Relaxed point defects in Zr3GeO8 (I-42m)

Each is one defect in a periodic cell, named by the atoms that it adds and removes. Nearby atoms may have rearranged, and its site needn't be the most stable one. Unless it was free, the lattice is the bulk crystal's, which may come from another functional.

One O vacancy (Ge8O63Zr24), relaxed in r2SCANh:
95
Lattice="-10.0058 0 0 -10.0058 -10.0058 0 5.0029 5.0029 10.4617" pbc="T T T"
Zr -9.99 -9.99 0.011
Ge -7.489 -7.489 0.029
Zr -5.007 -5.007 0.007
O -16.443 -8.581 0.949
O -11.41 -8.528 0.921
O -13.583 -6.443 0.928
O -8.581 -6.438 0.949
O -6.443 -3.577 0.928
O -11.427 -3.534 0.92
O -8.528 -1.404 0.921
O -3.534 -1.421 0.92
O -11.013 -5.947 1.641
O -5.947 -1.007 1.641
O -14.024 -9.026 1.678
O -5.998 -5.998 1.705
O -9.026 -4.018 1.678
O -4.023 -4.023 1.663
O -0.967 -0.967 1.661
O -9.041 -9.041 1.789
Zr -15.038 -7.542 2.642
Zr -10.074 -7.461 2.568
Zr -12.543 -5.012 2.629
Zr -7.542 -5.032 2.642
Zr -10.035 -2.497 2.625
Zr -5.012 -2.537 2.629
Zr -7.461 -0.068 2.568
Zr -2.497 -0.029 2.625
O -8.476 -1.543 3.541
O -1.543 1.53 3.541
O -8.514 -6.625 3.594
O -13.512 -6.537 3.557
O -11.534 -3.499 3.558
O -6.537 -3.506 3.557
O -3.499 -1.528 3.558
O -6.625 1.492 3.594
O -11.08 -6.078 4.286
O -6.077 -6.077 4.33
O -8.937 -3.98 4.299
O -3.944 -3.944 4.294
O -6.078 -1.074 4.286
O -1.065 -1.065 4.306
O -3.98 1.069 4.299
Ge 0.158 0.158 5.054
Ge -10.019 -5.021 5.233
Ge -4.998 -4.998 5.245
Zr -7.533 -2.494 5.246
Zr -2.469 -2.469 5.221
Ge -5.021 -0.013 5.233
Zr -2.494 2.473 5.246
Zr -7.463 -7.463 5.288
O -13.947 -6.075 6.165
O -8.946 -6.077 6.163
O -11.07 -3.939 6.151
O -6.075 -3.941 6.165
O -8.944 -1.078 6.15
O -3.939 -1.064 6.151
O -6.077 1.059 6.163
O -1.078 1.062 6.15
O -11.523 -6.504 6.894
O -6.513 -6.513 6.914
O -8.487 -3.494 6.902
O -3.483 -3.483 6.906
O -6.504 -1.517 6.894
O -1.55 -1.55 6.925
O -3.494 1.519 6.902
O 1.528 1.528 6.888
Zr -12.488 -4.982 7.847
Zr -9.996 -2.473 7.818
Zr -4.982 -2.482 7.847
Zr -7.509 -0.008 7.831
Zr -2.473 0.01 7.818
Zr -0.008 2.496 7.831
Zr -7.487 -4.978 7.864
Zr -4.978 2.519 7.864
O -10.966 -4.007 8.79
O -5.96 -4.005 8.797
O -9.021 -0.979 8.797
O -4.007 -0.96 8.79
O -5.988 0.997 8.783
O -0.979 0.985 8.797
O -4.005 4.045 8.797
O 0.997 4.018 8.783
O -8.534 -3.575 9.533
O -6.44 -1.413 9.521
O 1.439 1.439 9.529
O -3.575 1.472 9.533
O -1.413 3.566 9.521
O 3.587 3.587 9.529
O -3.554 -3.554 9.576
O -1.427 -1.427 9.559
Zr -9.973 -5.002 10.444
Zr -5.002 0.033 10.444
Ge 2.512 2.512 10.44
Ge -7.497 -2.48 10.456
Ge -2.48 2.509 10.456
